Relaxed structures: In0.4375Ga0.5625As/In0.1875Al0.8125P on GaAs(001)

Each layer is strained to the substrate's lattice, and an alloy is one quasirandom cell.

A superlattice of the two layers (Al20As24Ga14In14P24), relaxed in r2SCAN:
96
Lattice="7.9917 0 0 0 7.9917 0 0 0 34.3309" pbc="T T T"
Ga 4.013 4.009 0.76
In 7.967 4.008 0.754
Ga 4.014 7.973 0.765
In 7.969 7.977 0.75
As 2.096 4.074 2.232
As 5.903 0.006 2.33
As 5.887 3.991 2.311
As 2.085 7.911 2.251
Ga 2.049 5.98 3.729
Ga 5.947 5.982 3.731
In 2.039 2.009 3.78
Ga 5.936 2.012 3.754
As 7.991 5.918 5.088
As 7.873 2.09 5.217
As 4.001 5.993 5.218
As 4.103 1.992 5.346
Ga 4.023 4.031 6.688
Ga 7.945 4.045 6.672
Ga 4.038 7.95 6.696
In 7.954 7.96 6.702
As 1.998 4.001 8.041
As 2.11 0.003 8.141
As 5.972 4.102 8.164
As 5.884 7.892 8.263
In 2.076 2.029 9.742
In 5.935 2.026 9.749
In 2.061 5.97 9.739
Ga 5.932 5.974 9.739
As 7.887 5.989 11.148
As 0.011 1.999 11.274
As 4.104 5.978 11.374
As 4.006 2.007 11.502
In 7.951 4.037 12.841
In 7.955 7.947 12.836
Ga 4.037 4.032 12.864
Ga 4.039 7.95 12.867
As 2.094 4.112 14.301
As 2.086 7.874 14.32
As 5.896 3.998 14.432
As 5.912 7.986 14.449
In 2.041 2.008 15.805
Ga 2.051 5.98 15.844
Ga 5.937 2.008 15.858
Ga 5.946 5.98 15.862
As 0.007 5.897 17.208
As 7.905 2.096 17.283
As 3.994 5.994 17.343
As 4.071 1.992 17.416
Al 4.007 4.009 18.781
Al 7.977 4.014 18.777
Al 4.009 7.974 18.792
In 7.98 7.972 18.775
P 2.01 3.999 20.101
P 5.978 4.016 20.131
P 2.106 7.989 20.189
P 5.885 7.976 20.218
Al 2.045 2.013 21.463
Al 5.946 2.014 21.469
Al 2.046 5.979 21.47
Al 5.947 5.98 21.499
P 0.002 1.998 22.672
P 0.007 5.993 22.685
P 3.994 2.01 22.874
P 3.989 5.983 22.888
In 0.003 0.003 24.219
Al 3.994 0.002 24.228
In 0.003 3.992 24.219
Al 3.994 3.994 24.221
P 2.107 3.994 25.643
P 5.886 3.995 25.64
P 2.095 0.001 25.665
P 5.897 0 25.662
Al 2.043 2.012 26.962
Al 5.95 2.012 26.962
Al 2.043 5.979 26.962
Al 5.95 5.979 26.962
P 0.002 2.093 28.207
P 0.001 5.898 28.21
P 3.995 1.997 28.337
P 3.996 5.994 28.341
Al 0.003 3.993 29.643
In 0.004 0.002 29.658
Al 3.994 0.002 29.659
Al 3.995 3.993 29.655
P 2.013 3.993 30.992
P 5.982 3.988 30.978
P 2.112 0.002 31.082
P 5.883 0.007 31.068
Al 2.047 5.976 32.348
Al 5.952 5.976 32.318
Al 2.046 2.015 32.36
Al 5.949 2.015 32.351
P 7.98 5.992 33.531
P 7.99 1.998 33.562
P 4.019 5.979 33.731
P 4 2.01 33.76
